Relaxed structures: amorphous SiO2/HfO2 with an oxide layer of 75% Nd and 25% Ga

Each slab has the added oxide between SiO2 below and HfO2 above. Learned potentials melted, quenched and relaxed it. DFT then relaxed only its middle, for up to 12 steps.

A slab (Ga2Hf24Nd6O108Si24), relaxed in r2SCAN:
164
Lattice="10.5 0 0 0 10.5 0 0 0 29" pbc="T T F"
O 8.038 7.598 5.241
O 1.297 8.131 5.327
O 9.515 9.741 5.264
O 1.614 5.299 5.444
O 1.598 0.231 5.491
O 8.597 4.931 5.627
O 2.584 2.646 5.741
O 6.602 9.758 5.72
Si 0.568 9.525 5.824
Si 8.099 9.102 5.871
O 4.185 0.449 6.202
O 0.085 3.268 6.239
Si 1.607 3.85 6.249
Si 8.619 6.443 6.205
Si 1.216 6.733 6.167
Si 2.69 1.112 6.324
O 10.165 6.702 6.607
Si 9.147 3.828 6.702
O 7.977 2.748 6.868
Si 5.559 10.349 6.86
O 2.138 6.81 7.502
O 8.351 9.051 7.483
O 0.426 9.484 7.45
O 6.371 1.012 7.607
O 7.773 6.522 7.578
O 2.039 4.202 7.767
O 2.243 1.185 7.893
O 9.152 0.88 8.068
Si 7.746 1.691 8.064
O 5.19 9.317 8.092
O 9.245 4.48 8.211
Si 9.56 9.828 8.238
Si 2.451 5.575 8.515
O 6.657 4.666 8.838
Si 8.066 5.465 8.758
O 4.051 5.562 8.761
Si 2.483 1.168 9.472
O 7.787 2.297 9.6
Si 5.282 4.981 9.738
O 9.644 9.244 9.732
Si 4.941 9.772 9.679
O 3.982 0.633 9.772
O 1.33 0.155 9.982
O 1.692 5.23 9.969
O 8.5 6.198 10.101
O 2.205 2.573 10.234
O 4.019 8.639 10.415
O 10.171 3.46 10.468
O 6.297 9.997 10.489
O 4.744 3.763 10.621
Si 0.505 9.427 10.576
Si 1.249 3.834 10.747
Si 8.656 2.957 10.812
O 1.462 8.138 10.772
O 5.965 6.015 10.859
Si 7.521 5.819 11.354
Si 2.904 8.404 11.541
O 7.87 4.192 11.566
O 8.863 1.866 12.003
O 10.379 9.9 12.009
Nd 7.678 10.374 12.192
O 1.442 3.808 12.368
O 2.529 9.772 12.425
O 3.32 7.214 12.519
Nd 4.158 3.084 12.637
O 7.935 6.721 12.565
O 6.118 1.576 13.129
Si 1.052 9.867 13.156
Nd 9.975 3.019 13.724
O 4.07 5.066 13.845
O 0.889 0.816 13.898
Si 4.11 6.722 13.872
O 0.825 8.51 13.947
O 5.513 7.437 14.076
O 8.323 9.379 14.22
Si 6.574 1.663 14.684
O 2.96 2.316 14.687
Nd 7.656 7.178 14.669
O 8.735 4.657 14.779
O 8.256 1.746 14.945
Si 1.876 1.231 15.227
O 3.13 7.052 15.18
O 6.3 0.245 15.413
O 6.047 3.035 15.362
Nd 2.565 4.597 15.687
O 2.352 10.241 15.716
Hf 1.508 8.217 15.754
O 0.759 2.251 15.971
Hf 8.439 10.306 15.983
O 0.719 6.258 16.066
Hf 7.509 4.16 16.208
O 6.614 5.847 16.329
O 10.233 9.185 16.357
O 7.554 9.03 17.209
Nd 5.267 9.827 17.322
O 3.849 4.799 17.477
O 9.336 0.757 17.706
O 4.029 1.278 17.76
O 1.307 4.179 17.839
O 9.054 4.547 17.789
O 6.697 1.189 17.867
Ga 5.352 5.839 17.94
O 1.609 7.916 17.866
Hf 0.177 6.001 17.955
Hf 0.209 2.387 18.142
O 6.312 4.041 18.08
O 1.287 0.678 18.168
O 5.616 7.627 18.197
Ga 5.353 2.424 18.442
Hf 0.017 9.462 18.396
O 9.39 7.397 18.473
Hf 7.51 8.017 19.174
O 3.774 9.569 19.204
Hf 7.931 0.808 19.403
Hf 2.856 0.904 19.396
Hf 2.779 4.416 19.374
O 9.169 2.561 19.492
Hf 7.824 4.155 19.488
Hf 2.852 7.853 19.519
O 3.914 6.11 19.593
O 3.948 2.795 19.674
O 9.014 9.591 19.66
O 1.398 2.592 19.835
O 1.277 6.031 19.768
O 7.035 6.041 19.773
O 6.527 9.699 19.835
O 6.649 2.53 19.988
O 1.341 9.402 19.968
O 2.534 0.83 21.538
O 7.785 0.83 21.542
O 2.532 4.33 21.54
O 7.784 4.329 21.544
O 2.535 7.83 21.537
O 7.786 7.828 21.542
O 0.006 0.83 21.73
O 5.257 0.83 21.735
O 0.005 4.33 21.735
O 5.255 4.328 21.734
O 0.006 7.83 21.734
O 5.259 7.829 21.733
Hf 1.121 2.581 22.021
Hf 6.372 2.58 22.027
Hf 1.12 6.081 22.021
Hf 6.371 6.078 22.025
Hf 1.122 9.58 22.019
Hf 6.373 9.579 22.024
Hf 3.785 0.828 23.124
Hf 9.037 0.828 23.125
Hf 3.784 4.327 23.125
Hf 9.035 4.329 23.128
Hf 3.785 7.828 23.121
Hf 9.036 7.829 23.127
O 2.489 2.581 23.496
O 7.741 2.581 23.502
O 10.183 2.578 23.548
O 2.488 6.084 23.495
O 4.93 6.077 23.547
O 7.739 6.081 23.5
O 10.182 6.08 23.549
O 2.49 9.583 23.494
O 4.931 9.578 23.547
O 7.74 9.582 23.499
O 10.183 9.58 23.547
O 4.931 2.579 23.551

A slab (Ga2Hf24Nd6O108Si24), relaxed in r2SCAN:
164
Lattice="10.5 0 0 0 10.5 0 0 0 29" pbc="T T F"
O 6.117 7.909 5.127
O 3.55 8.438 5.066
O 8.722 7.001 5.298
O 0.806 8.001 5.26
O 2.307 5.9 5.507
O 5.354 0.035 5.725
Si 2.321 7.546 5.688
O 6.654 5.325 5.768
Si 4.986 8.916 5.752
Si 7.18 6.887 5.858
O 6.625 2.439 6.13
Si 10.06 7.42 6.164
Si 6.469 0.862 6.65
O 7.717 10.283 6.594
O 0.992 3.598 6.701
Si 6.401 3.985 6.711
Si 1.484 5.181 6.755
O 0.138 6.085 6.925
O 9.618 8.591 7.216
O 4.889 4.062 7.28
O 7.299 7.582 7.344
O 2.421 7.739 7.303
O 4.834 8.659 7.359
Si 8.091 9.01 7.581
O 7.447 4.266 7.91
Si 1.266 2.675 8.036
O 2.571 5.163 7.981
O 0.709 1.144 8.148
O 2.777 10.134 8.146
O 2.889 2.609 8.227
Si 3.432 8.661 8.153
O 6.251 1.048 8.275
Si 3.678 4.028 8.347
Si 1.605 0.165 9.143
O 7.869 9.554 9.065
O 0.705 3.402 9.357
Si 7.831 4.658 9.429
Si 6.645 0.014 9.534
O 8.761 5.984 9.636
O 3.424 8.012 9.617
O 0.485 9.647 9.696
O 4.121 4.581 9.775
O 8.678 3.406 9.995
O 5.493 9.453 9.979
O 6.557 4.852 10.385
O 2.463 0.618 10.509
Si 10.181 3.517 10.581
Si 4.548 8.36 10.71
O 7.137 0.71 10.913
Si 5.089 5.251 10.861
O 0.018 7.502 10.993
Si 9.536 6.235 11.082
O 5.152 6.909 11.14
Si 0.078 9.086 11.168
O 10.475 4.925 11.306
O 10.298 2.363 11.687
O 9.142 9.622 11.693
O 3.855 9.161 11.949
Si 2.645 10.358 11.959
O 4.58 4.557 12.2
O 1.252 9.572 12.177
Si 7.868 10.485 12.192
O 8.51 6.352 12.29
O 6.851 9.546 13.053
O 3.187 0.672 13.241
O 8.493 1.166 13.168
Si 9.86 2.194 13.24
O 6.145 2.921 13.543
Si 5.178 4.184 13.661
Nd 7.248 7.283 13.774
O 0.614 1.627 13.987
O 9.176 3.39 14.137
O 5.794 5.601 14.195
O 0.166 8.142 14.236
Nd 4.669 9.681 14.449
O 3.012 7.974 14.65
O 3.94 3.946 14.707
Hf 7.456 2.24 14.903
Si 1.465 7.518 14.936
Nd 2.509 2.116 15.026
O 1.467 5.897 15.05
O 6.227 0.704 15.436
Nd 9.834 5.261 15.809
Nd 4.059 6.075 15.759
O 8.331 7.203 15.751
O 5.711 7.943 15.83
O 8.908 1.083 15.924
Nd 9.816 9.408 15.973
O 7.132 3.712 16.117
O 3.758 0.459 16.379
O 1.067 0.621 16.355
O 0.877 3.464 16.449
O 1.164 7.997 16.516
Ga 10.248 1.999 16.74
Ga 5.532 0.641 17.115
Hf 6.939 7.524 17.415
O 5.617 5.619 17.549
O 8.947 3.025 17.819
O 8.482 8.841 17.812
Hf 2.221 0.386 17.948
O 3.064 2.479 17.945
O 0.393 5.739 17.929
O 2.944 5.773 17.982
O 8.166 5.788 17.988
Hf 7.025 4.046 18.079
O 3.137 9.009 18.088
O 5.87 2.092 18.212
O 5.853 9.693 18.186
Hf 1.624 4.022 18.367
Hf 1.662 7.536 18.428
O 0.696 1.836 18.633
O 0.666 9.584 18.58
O 5.667 7.428 19.286
Hf 4.484 5.792 19.412
Hf 4.349 2.481 19.519
Hf 4.509 9.069 19.525
Hf 9.556 2.392 19.633
O 5.59 4.121 19.646
Hf 9.525 5.793 19.551
Hf 9.44 9.131 19.561
O 3.502 0.536 19.832
O 0.274 7.441 19.825
O 0.304 4.09 19.854
O 8.695 0.532 19.999
O 8.237 4.017 20.026
O 3.056 4.058 19.997
O 3.145 7.44 20.04
O 8.319 7.479 20.105
O 4.306 2.275 21.693
O 9.555 2.273 21.691
O 4.307 5.764 21.692
O 9.555 5.769 21.691
O 4.309 9.265 21.687
O 9.562 9.267 21.691
O 1.776 2.268 21.882
O 7.027 2.269 21.886
O 1.777 5.767 21.883
O 7.028 5.767 21.888
O 1.782 9.268 21.89
O 7.032 9.266 21.88
Hf 2.893 0.519 22.172
Hf 8.145 0.519 22.168
Hf 2.896 4.019 22.174
Hf 8.145 4.019 22.174
Hf 2.896 7.516 22.169
Hf 8.148 7.517 22.173
Hf 0.307 2.268 23.276
Hf 5.558 2.268 23.278
Hf 0.31 5.767 23.277
Hf 5.559 5.766 23.279
Hf 0.308 9.267 23.279
Hf 5.561 9.265 23.271
O 4.262 0.52 23.643
O 9.509 0.521 23.644
O 9.514 4.025 23.649
O 4.265 7.518 23.642
O 9.516 7.52 23.649
O 1.452 0.519 23.701
O 6.703 0.515 23.693
O 1.456 4.015 23.7
O 4.263 4.025 23.652
O 6.707 4.014 23.703
O 1.458 7.515 23.699
O 6.708 7.519 23.7

A slab (Ga2Hf24Nd6O108Si24), relaxed in r2SCAN:
164
Lattice="10.5 0 0 0 10.5 0 0 0 29" pbc="T T F"
O 10.174 3.996 5.107
O 0.719 6.55 5.175
O 10.313 9.225 5.268
O 7.575 3.194 5.409
O 9.475 1.37 5.498
O 2.319 4.42 5.486
O 6.128 1.006 5.585
Si 0.816 5 5.739
Si 9.132 2.937 5.816
O 4.923 3.544 5.76
Si 0.765 8.012 5.878
O 2.261 8.677 5.939
O 4.152 6.164 6.028
Si 6.217 2.586 6.086
Si 10.264 0.127 6.152
O 5.412 8.695 6.162
O 3.888 0.28 6.338
Si 3.755 4.588 6.258
O 1.303 0.606 6.368
Si 5.433 10.312 6.479
Si 2.505 10.096 6.741
Si 4.936 7.294 6.904
O 0.504 5.069 7.337
O 9.269 3.171 7.42
O 6.242 6.45 7.351
O 0.287 7.834 7.423
O 9.679 10.195 7.615
O 6.409 2.52 7.711
O 3.454 4.271 7.822
O 8.171 8.088 7.772
O 6.099 10.469 7.962
Si 9.75 4.507 8.205
O 4.032 7.667 8.208
Si 9.619 8.668 8.173
O 8.523 5.543 8.331
Si 7.463 6.754 8.344
O 2.544 9.824 8.333
Si 6.594 1.3 8.773
Si 3.154 8.618 9.223
Si 3.732 4.308 9.47
O 10.248 4.141 9.674
O 4.468 5.727 9.813
O 9.793 8.462 9.753
O 7.542 1.214 9.939
O 6.973 6.83 9.867
O 1.924 7.827 9.954
O 4.758 3.216 10.207
O 2.308 4.262 10.22
O 4.002 9.386 10.351
Si 5.726 6.189 10.71
Si 0.631 8.485 10.718
Si 0.867 3.793 10.809
O 0.847 2.153 10.938
O 0.894 10.047 10.932
O 6.197 4.934 11.591
O 5.472 7.503 11.587
Si 1.265 0.843 11.825
Si 5.479 3.453 11.751
Si 4.014 10.134 11.8
O 5.496 0.243 11.895
O 2.879 0.754 11.94
O 6.836 2.539 12.005
O 0.112 7.765 12.037
O 0.308 4.325 12.214
Nd 8.202 8.459 12.462
O 8.128 0.279 12.554
Si 6.689 1.013 12.682
Nd 9.336 2.657 12.92
O 4.469 3.234 12.926
O 3.809 8.987 12.964
O 0.353 0.941 13.144
Si 4.949 7.8 13.104
O 4.381 6.42 13.625
O 6.275 8.381 13.776
O 6.388 1.337 14.199
Nd 0.639 7.143 14.208
O 8.851 7.385 14.271
Ga 3.991 2.843 14.744
O 3.051 1.301 14.845
O 0.751 9.275 14.767
O 9.576 2.284 15.079
O 3.328 4.536 15.121
Hf 9.981 0.281 15.213
Si 3.822 6.059 15.166
O 2.62 7.149 15.318
O 8.169 10.095 15.494
Nd 2.863 9.852 15.833
Nd 7.157 7.983 15.93
O 5.075 6.47 16.134
Hf 6.593 1.002 16.169
O 5.259 2.618 16.174
O 5.439 9.861 16.273
O 0.174 0.352 17.061
O 8.105 1.489 17.522
Nd 10.022 2.91 17.605
O 3.262 0.539 17.797
O 0.924 4.851 17.751
O 8.815 4.907 17.842
O 8.821 8.013 17.808
O 0.855 8.052 17.907
O 3.646 4.654 18.011
O 6.167 4.687 17.952
O 6.169 8.059 18.025
O 3.622 8.157 17.958
O 5.779 1.12 18.182
Hf 4.997 3.088 18.201
Hf 4.954 6.344 18.292
Hf 10.24 6.358 18.36
Ga 10.26 9.546 18.379
Hf 4.956 9.748 18.399
O 1.232 2.657 19.15
Hf 2.208 4.52 19.37
Hf 2.354 1.038 19.497
Hf 7.489 1.22 19.475
Hf 7.597 4.641 19.456
Hf 2.293 8.072 19.481
Hf 7.597 8.107 19.507
O 1.188 9.902 19.602
O 6.402 2.949 19.722
O 8.994 9.902 19.739
O 3.688 2.775 19.842
O 8.934 2.837 19.815
O 1.177 6.315 19.801
O 6.453 6.367 19.765
O 6.491 9.846 19.764
O 3.697 6.407 19.915
O 8.991 6.403 19.967
O 3.719 9.814 20.012
O 2.591 1.114 21.582
O 7.842 1.117 21.587
O 2.583 4.6 21.585
O 7.832 4.601 21.587
O 2.59 8.104 21.584
O 7.842 8.104 21.585
O 5.116 1.11 21.779
O 10.365 1.106 21.777
O 5.109 4.609 21.786
O 10.359 4.603 21.781
O 5.112 8.105 21.78
O 10.366 8.101 21.773
Hf 3.995 2.857 22.072
Hf 9.242 2.853 22.072
Hf 3.995 6.356 22.072
Hf 9.247 6.352 22.069
Hf 4.001 9.859 22.068
Hf 9.252 9.853 22.067
Hf 1.333 1.105 23.165
Hf 6.584 1.109 23.169
Hf 1.328 4.601 23.169
Hf 6.579 4.606 23.172
Hf 1.332 8.101 23.164
Hf 6.582 8.106 23.166
O 2.619 2.855 23.543
O 7.869 2.857 23.548
O 2.62 6.354 23.54
O 7.872 6.354 23.538
O 2.623 9.857 23.533
O 7.875 9.858 23.533
O 0.178 2.853 23.598
O 5.428 2.857 23.601
O 0.181 6.354 23.597
O 5.431 6.361 23.602
O 0.184 9.851 23.592
O 5.435 9.857 23.595

A slab (Ga2Hf24Nd6O108Si24), relaxed in r2SCAN:
164
Lattice="10.5 0 0 0 10.5 0 0 0 29" pbc="T T F"
O 3.506 0.895 5.046
O 6.03 0.002 5.173
O 0.724 1.404 5.196
O 8.492 1.073 5.274
O 3.828 8.836 5.485
Si 4.524 10.298 5.709
Si 2.151 1.126 5.929
O 1.508 7.546 6.046
Si 7.138 0.727 6.119
Si 9.848 1.529 6.053
O 7.426 4.479 6.102
O 4.62 3.964 6.158
O 1.972 4.996 6.255
O 9.909 5.659 6.337
O 9.697 3.078 6.46
Si 2.565 8.672 6.529
O 6.497 2.115 6.689
Si 0.924 6.165 6.72
O 1.912 10.171 6.651
O 2.488 2.455 6.825
Si 6.124 3.7 6.761
Si 3.104 3.962 6.825
Si 8.919 4.444 6.808
O 4.598 0.019 7.347
O 7.571 10.186 7.302
O 9.974 0.565 7.367
O 3.237 8.404 8.004
Si 8.942 10.105 8.185
O 6.092 4.233 8.305
O 3.309 4.565 8.291
O 0.801 6.593 8.29
O 8.658 4.427 8.427
O 9.435 8.549 8.419
Si 4.135 9.627 8.632
O 6.961 6.61 8.745
Si 7.285 5.013 9.057
Si 10.441 7.544 9.259
O 5.38 8.825 9.308
O 3.35 0.066 9.712
O 8.702 0.219 9.662
Si 6.174 7.529 9.809
Si 3.281 4.219 9.887
O 2.757 2.681 10.03
O 9.358 6.846 10.251
O 1.146 7.969 10.27
O 2.476 5.52 10.425
O 7.175 4.769 10.645
Si 3.172 1.304 10.822
O 4.646 4.12 10.754
O 5.253 6.562 10.764
O 7.158 8.112 10.961
Si 1.932 6.838 11.188
Si 8.704 0.17 11.294
Si 5.756 5.061 11.42
Si 8.666 7.702 11.438
O 4.644 1.392 11.502
O 9.278 9.176 11.741
O 7.182 0.424 11.791
O 1.951 1.109 11.92
O 9.774 1.207 11.891
O 0.609 3.432 12.143
O 2.944 7.689 12.105
O 0.806 6.207 12.204
Si 5.799 0.904 12.575
Si 0.605 1.86 12.59
O 8.567 6.77 12.724
Nd 5.15 7.903 12.85
Si 1.013 4.753 13.016
O 5.939 5.196 12.988
O 2.55 4.735 13.442
O 5.102 10.147 13.353
O 6.169 2.03 13.645
O 0.492 1.714 14.2
Nd 1.718 7.843 14.189
O 0.035 4.915 14.277
Si 8.437 7.165 14.299
O 7.041 8.003 14.392
O 4.282 7.068 14.714
O 9.874 7.644 14.842
Nd 6.942 3.769 14.887
O 8.064 5.964 15.339
O 2.374 9.527 15.414
Nd 4.274 0.324 15.598
Nd 3.326 4.81 15.558
Ga 0.123 2.492 15.847
Hf 5.924 7.115 15.949
O 9.089 3.62 16.048
O 1.583 6.467 16.021
Hf 10.179 5.691 16.119
O 5.547 5.106 16.168
O 4.785 2.618 16.257
O 5.444 9.037 16.31
O 1.639 3.394 16.378
O 10.183 1.885 17.59
Nd 1.836 8.557 17.559
O 10.003 7.149 17.652
O 4.008 7.248 17.715
O 7.117 2.235 17.833
O 6.971 7.423 17.793
O 3.691 10.147 17.919
Hf 5.441 3.549 17.953
O 3.484 4.49 18.04
O 0.048 4.687 17.976
O 7.202 4.705 18.026
O 10.367 9.773 17.952
O 7.084 9.954 18.157
Hf 8.791 3.359 18.265
Ga 1.765 3.654 18.287
Hf 8.718 8.678 18.395
Hf 5.306 8.792 18.383
O 1.875 1.994 19.102
Hf 0.044 0.736 19.341
O 5.081 2.026 19.31
Hf 3.6 6.075 19.425
O 1.8 7.125 19.367
Hf 7.007 0.948 19.471
Hf 0.027 6.1 19.507
Hf 7.029 6.082 19.518
Hf 3.452 0.8 19.558
O 8.829 1.978 19.741
O 5.338 7.301 19.827
O 8.746 7.29 19.834
O 1.724 4.691 19.942
O 8.845 4.723 19.942
O 5.334 4.757 19.856
O 1.766 10.07 19.927
O 8.831 9.991 19.971
O 5.27 10.08 20.002
O 0.045 0.659 21.605
O 3.54 0.657 21.609
O 7.044 0.658 21.61
O 0.046 5.908 21.601
O 3.531 5.909 21.601
O 7.036 5.907 21.597
O 0.046 3.381 21.803
O 3.543 3.381 21.801
O 7.047 3.382 21.799
O 0.039 8.633 21.796
O 3.539 8.632 21.802
O 7.04 8.632 21.793
Hf 1.794 4.499 22.089
Hf 5.293 4.498 22.083
Hf 8.797 4.496 22.085
Hf 1.789 9.749 22.089
Hf 5.291 9.749 22.093
Hf 8.791 9.749 22.089
Hf 0.045 1.91 23.193
Hf 3.545 1.912 23.192
Hf 7.046 1.915 23.192
Hf 0.039 7.163 23.186
Hf 3.537 7.16 23.186
Hf 7.038 7.162 23.181
O 1.792 0.618 23.564
O 5.294 0.619 23.566
O 8.799 0.619 23.562
O 1.796 3.061 23.619
O 5.297 3.061 23.612
O 8.795 3.062 23.619
O 1.79 5.869 23.563
O 5.286 5.869 23.552
O 8.79 5.871 23.553
O 1.786 8.312 23.616
O 5.291 8.309 23.614
O 8.787 8.311 23.613

A slab (Ga2Hf24Nd6O108Si24), relaxed in r2SCAN:
164
Lattice="10.5 0 0 0 10.5 0 0 0 29" pbc="T T F"
O 4.682 3.587 5.148
O 3.889 1.062 5.232
O 5.248 6.187 5.225
O 7.399 4.626 5.26
O 4.439 8.883 5.322
O 2.062 2.992 5.585
Si 5.783 4.693 5.643
O 0.279 1.008 5.665
O 9.86 3.636 5.836
Si 3.622 2.554 5.871
O 8.658 9.953 5.921
O 9.553 6.292 5.994
Si 5.192 7.603 6.02
Si 4.602 10.347 6.029
O 6.201 0.14 6.197
Si 0.587 2.57 6.157
Si 8.778 4.847 6.16
O 6.732 8.081 6.297
O 0.325 8.695 6.431
Si 10.162 10.208 6.462
Si 7.301 9.563 6.699
Si 10.303 7.266 7.085
O 5.727 4.439 7.236
O 4.367 7.405 7.39
O 3.867 2.398 7.491
O 4.069 10.345 7.574
O 8.222 4.952 7.707
O 1.017 6.368 7.701
O 0.714 2.523 7.772
O 10.142 0.188 8.016
O 9.318 7.638 8.33
O 7.586 9.566 8.302
Si 6.739 4.906 8.393
Si 4.22 1.172 8.517
O 8.885 2.391 8.531
Si 10.347 1.604 8.783
Si 4.479 6.776 8.864
O 5.725 1.393 9.135
O 3.202 5.79 9.061
O 5.926 6.108 9.097
Si 1.611 6.106 9.191
Si 8.415 8.583 9.307
O 7.079 3.962 9.659
O 3.313 1.077 9.851
Si 8.478 3.088 9.887
O 4.145 7.969 9.885
O 1.074 4.807 10.002
O 1.136 7.451 9.977
O 7.354 7.89 10.287
O 9.523 9.189 10.337
O 0.003 1.717 10.362
O 1.465 9.976 10.369
Si 6.218 1.452 10.684
Si 0.521 8.74 10.733
O 7.789 2.038 10.922
O 9.298 4.1 10.888
Si 2.681 0.242 11.107
O 6.484 10.477 11.263
Si 0.307 4.591 11.424
Si 3.956 8.034 11.491
O 5.362 2.431 11.624
Si 6.958 7.551 11.839
O 3.668 9.605 11.761
O 5.336 7.433 12.036
Nd 7.119 4.11 12.249
O 0.277 6.031 12.156
O 2.787 7.129 12.183
O 7.605 6.193 12.267
O 2.232 1.143 12.366
O 0.599 8.544 12.366
O 0.86 3.594 12.574
Nd 10.324 1.567 12.757
Si 6.889 10.259 12.843
Si 1.278 7.12 12.867
O 7.372 8.718 12.868
O 8.181 0.575 13.413
O 5.545 0.183 13.63
Nd 4.079 2.158 13.619
O 8.811 3.626 13.828
O 5.878 3.791 14.122
O 1.33 6.77 14.415
O 3.222 4.215 14.597
Nd 1.113 4.588 15.07
O 5.087 7.159 15.101
Hf 4.864 5.262 15.287
Ga 8.246 0.313 15.399
O 9.93 1.278 15.372
Hf 7.619 3.48 15.368
O 3.524 1.079 15.542
Nd 4.873 9.505 15.464
O 6.911 1.661 15.675
O 7.121 9.348 15.694
O 6.717 5.076 16.137
Nd 7.118 7.236 16.91
O 1.53 2.979 16.992
O 8.501 3.088 17.194
O 4.323 5.431 17.213
O 9.167 8.382 17.244
O 5.074 2.887 17.334
O 1.466 5.626 17.265
O 9.001 5.748 17.319
O 1.514 0.476 17.424
Hf 3.315 1.646 17.443
Hf 10.342 1.699 17.435
O 5.154 0.328 17.479
O 8.533 0.508 17.454
O 4.582 8.159 17.738
Hf 6.755 1.709 17.785
Ga 3.265 6.83 17.871
Hf 10.498 7.037 17.929
O 1.887 8.085 17.872
Hf 1.55 4.248 18.829
Hf 8.529 4.453 18.84
O 10.312 3.189 18.922
Hf 5.061 4.33 18.863
O 6.979 8.466 18.901
Hf 8.676 9.544 18.901
O 3.239 3.138 19.017
Hf 5.271 9.538 19.005
Hf 1.47 9.722 18.976
O 6.834 3.181 19.144
O 6.765 5.657 19.232
O 3.331 0.171 19.304
O 10.312 0.496 19.309
O 6.841 0.44 19.424
O 10.366 5.688 19.445
O 3.266 5.769 19.422
O 10.36 8.435 19.421
O 1.568 4.534 21.043
O 5.066 4.534 21.042
O 8.562 4.536 21.045
O 1.577 9.784 21.039
O 5.079 9.784 21.044
O 8.573 9.786 21.04
O 1.57 1.814 21.233
O 5.071 1.812 21.24
O 8.57 1.816 21.236
O 1.571 7.063 21.237
O 5.073 7.063 21.239
O 8.572 7.064 21.238
Hf 3.32 0.7 21.523
Hf 6.821 0.699 21.526
Hf 10.32 0.701 21.518
Hf 6.82 5.949 21.527
Hf 3.321 5.95 21.523
Hf 10.32 5.95 21.525
Hf 1.568 3.285 22.626
Hf 5.067 3.287 22.628
Hf 8.567 3.286 22.63
Hf 1.574 8.538 22.625
Hf 5.075 8.537 22.629
Hf 8.574 8.537 22.626
O 3.315 2.142 23.048
O 10.32 2.138 23.05
O 3.316 4.585 23
O 6.811 4.581 23.003
O 10.313 4.581 22.999
O 3.323 7.393 23.048
O 3.325 9.835 23
O 6.827 9.833 23.002
O 10.323 9.833 22.992
O 6.819 2.139 23.054
O 6.825 7.389 23.054
O 10.325 7.391 23.053

A slab (Ga2Hf24Nd6O108Si24), relaxed in r2SCAN:
164
Lattice="10.5 0 0 0 10.5 0 0 0 29" pbc="T T F"
O 6.951 3.549 5.108
O 6.337 0.711 5.178
O 8.089 6.135 5.434
O 4.456 2.57 5.479
O 9.718 8.455 5.491
Si 6.037 2.273 5.62
O 1.895 8.942 5.643
O 7.079 8.586 5.66
O 0.237 0.528 5.785
Si 8.378 7.651 6.026
O 2.039 2.406 6.115
Si 7.242 4.876 6.081
Si 0.393 9.435 6.084
O 4.548 9.423 6.15
Si 6.135 9.835 6.1
O 3.613 6.975 6.17
O 5.799 5.492 6.474
Si 3.227 8.515 6.497
O 9.952 2.892 6.606
Si 0.662 1.818 6.691
Si 3.451 2.865 6.735
O 3.433 4.455 7.017
Si 4.321 5.8 7.04
O 6.229 2.314 7.217
O 8.01 4.345 7.425
O 8.595 7.397 7.614
O 6.647 10.227 7.597
O 0.296 9.447 7.697
Si 8.977 3.139 7.889
O 2.76 8.645 8.072
Si 6.831 1.205 8.218
O 3.767 2.085 8.152
O 0.946 1.65 8.302
O 8.358 1.677 8.32
O 4.397 6.359 8.537
Si 1.286 8.733 8.759
O 0.512 7.299 8.936
Si 9.333 7.453 9.087
O 9.765 3.409 9.302
O 5.283 3.977 9.366
Si 4.709 2.438 9.45
O 5.95 1.402 9.555
Si 0.273 2.097 9.707
O 9.072 8.954 9.729
Si 4.473 5.339 9.799
O 8.725 6.288 9.968
O 1.584 9.445 10.196
O 3.002 4.812 10.258
O 9.932 0.953 10.415
O 1.238 2.855 10.741
O 3.787 2.322 10.767
Si 9.227 10.038 10.93
O 5.281 6.054 10.971
Si 2.69 3.466 11.134
Nd 8.41 4.478 11.196
O 7.836 10.445 11.569
Si 1.399 9.368 11.839
O 10.247 9.465 12.041
O 6.914 3.133 12.129
O 5.738 8.442 12.076
Si 5.709 6.877 12.281
O 1.784 8.005 12.62
Ga 6.476 9.998 12.633
O 2.766 3.802 12.682
O 7.168 6.2 12.653
O 1.932 0.086 12.797
O 9.592 5.185 13.067
O 5.553 0.966 13.193
Si 6.482 2.358 13.483
O 4.57 6.514 13.46
Si 8.396 6.026 13.797
O 9.002 7.545 13.973
Nd 1.491 5.047 14.072
Nd 3.197 1.865 14.239
O 5.364 3.192 14.337
O 7.786 1.951 14.359
O 6.991 9.452 14.437
O 0.94 3.015 14.49
O 3.857 9.164 14.455
Si 3.982 7.557 14.614
Nd 1.287 9.052 14.666
Si 8.381 8.708 14.947
O 7.736 5.282 15.021
Nd 9.859 1.645 15.125
O 9.558 9.786 15.138
O 2.575 7.029 15.261
Nd 5.566 5.057 15.632
O 1.76 0.535 15.686
O 3.159 4.029 15.746
O 5.195 7.489 15.698
Hf 5.37 9.649 15.862
O 4.336 0.82 16.187
O 7.891 7.858 16.202
O 9.741 1.685 17.434
Hf 2.708 0.342 17.465
O 1.478 9.018 17.523
O 4.034 9.089 17.484
O 6.552 9.789 17.535
O 1.478 5.743 17.647
O 4.06 5.818 17.631
Hf 2.763 4.131 17.666
O 6.718 5.525 17.721
O 1.98 2.247 17.78
O 9.194 5.502 17.76
O 7.157 2.381 17.883
Hf 8.198 7.254 18.03
Hf 2.813 7.428 17.991
O 9.129 9.189 17.977
Hf 8.267 0.491 18.209
Ga 8.038 4.054 18.315
O 4.414 3.735 18.863
O 4.366 0.646 19.015
Hf 0.401 2.113 19.159
Hf 0.18 5.54 19.218
Hf 5.403 5.731 19.206
Hf 0.229 9.16 19.23
Hf 5.373 9.332 19.175
Hf 5.638 2.207 19.26
O 9.592 3.699 19.345
O 4.304 7.538 19.436
O 1.635 0.322 19.506
O 9.677 7.325 19.463
O 6.809 7.508 19.526
O 1.613 3.985 19.646
O 6.852 0.436 19.743
O 9.61 0.5 19.679
O 1.663 7.47 19.662
O 6.799 4.052 19.782
O 0.464 2.204 21.327
O 5.712 2.205 21.334
O 0.464 5.705 21.329
O 5.713 5.704 21.335
O 0.464 9.204 21.329
O 5.714 9.204 21.334
O 2.991 2.199 21.529
O 8.239 2.2 21.53
O 2.991 5.7 21.528
O 8.24 5.701 21.529
O 2.992 9.2 21.526
O 8.242 9.199 21.53
Hf 1.879 0.45 21.813
Hf 7.128 0.449 21.819
Hf 1.879 3.95 21.812
Hf 7.127 3.95 21.818
Hf 1.878 7.45 21.812
Hf 7.128 7.45 21.818
Hf 4.464 2.198 22.919
Hf 9.716 2.199 22.913
Hf 4.463 5.699 22.918
Hf 9.715 5.699 22.914
Hf 4.463 9.198 22.917
Hf 9.716 9.198 22.916
O 3.319 0.449 23.341
O 8.571 0.449 23.341
O 0.511 0.453 23.286
O 5.759 0.451 23.291
O 0.511 3.951 23.285
O 3.318 3.95 23.34
O 5.76 3.951 23.292
O 8.571 3.95 23.34
O 3.318 7.449 23.339
O 8.57 7.449 23.343
O 0.512 7.452 23.287
O 5.759 7.452 23.292
